Relaxed surfaces of MgSe (P63mc)

Miller indices refer to the conventional cell with roughly a = 4.2 Å, c = 6.8 Å. A slab's termination, or an adsorbate's site, needn't be the most stable one. Unless it was free, the lattice is the bulk crystal's, which may come from another functional.

A (10-10) slab (8 Mg and 8 Se atoms), relaxed in r2SCAN+rVV10:
16
Lattice="4.2102 0 0 0 6.7891 0 0 0 26.4737" pbc="T T F"
Se 2.105 2.659 6.983
Mg 2.105 0.321 7.689
Mg 0 3.307 8.24
Se 0 5.923 8.424
Se 0 2.508 10.742
Mg 0 6.729 10.884
Mg 2.105 3.306 11.967
Se 2.105 5.884 12.066
Se 2.105 2.49 14.408
Mg 2.105 6.7 14.507
Mg 0 3.334 15.59
Se 0 5.902 15.732
Se 0 2.529 18.05
Mg 0 6.701 18.234
Mg 2.105 3.716 18.785
Se 2.105 6.054 19.491

A (11-20) slab (14 Mg and 14 Se atoms), relaxed in r2SCAN+rVV10:
28
Lattice="6.7891 0 0 0 7.2922 0 0 0 26.9505" pbc="T T F"
Se 5.995 2.307 7.016
Se 2.601 4.985 7.016
Mg 3.622 2.787 7.572
Mg 0.228 4.505 7.572
Mg 6.723 1.205 9.181
Mg 3.329 6.087 9.181
Se 2.527 1.244 9.269
Se 5.921 6.048 9.269
Se 5.921 2.415 11.343
Se 2.527 4.877 11.343
Mg 3.342 2.437 11.394
Mg 6.737 4.856 11.394
Se 2.508 1.211 13.475
Mg 6.723 1.223 13.475
Mg 3.328 6.069 13.475
Se 5.903 6.081 13.475
Mg 3.342 2.437 15.556
Se 5.921 2.415 15.608
Se 2.527 4.877 15.608
Mg 6.737 4.856 15.556
Se 2.527 1.244 17.681
Se 5.921 6.048 17.681
Mg 6.723 1.205 17.769
Mg 3.329 6.087 17.769
Mg 3.622 2.787 19.378
Mg 0.228 4.505 19.378
Se 5.995 2.307 19.934
Se 2.601 4.985 19.934

A (21-30) slab (16 Mg and 16 Se atoms), relaxed in r2SCAN+rVV10:
32
Lattice="6.7891 0 0 0 11.139 0 0 0 24.4261" pbc="T T F"
Se 2.599 8.831 7.002
Se 5.985 6.209 7.53
Mg 0.246 8.456 7.669
Mg 3.609 6.784 7.97
Se 2.593 1.672 8.345
Mg 3.273 10.427 8.869
Mg 0.236 1.413 8.977
Se 5.893 10.295 9.025
Mg 6.709 5.547 9.866
Se 2.512 5.558 9.907
Mg 3.304 3.117 10.285
Se 5.892 3.159 10.39
Se 2.5 9.554 11.229
Mg 6.703 9.521 11.372
Mg 3.317 7.156 11.734
Se 5.899 7.122 11.769
Se 2.504 2.426 12.657
Mg 6.712 2.392 12.692
Mg 3.309 0.027 13.054
Se 5.895 11.132 13.197
Se 2.498 6.389 14.036
Mg 6.699 6.431 14.141
Se 5.906 3.99 14.519
Mg 3.315 4.001 14.561
Mg 3.631 8.135 15.449
Se 2.498 10.392 15.401
Mg 6.668 10.26 15.557
Se 5.987 7.876 16.081
Mg 0.214 2.764 16.456
Mg 3.64 1.092 16.757
Se 2.591 3.338 16.896
Se 5.993 0.717 17.424
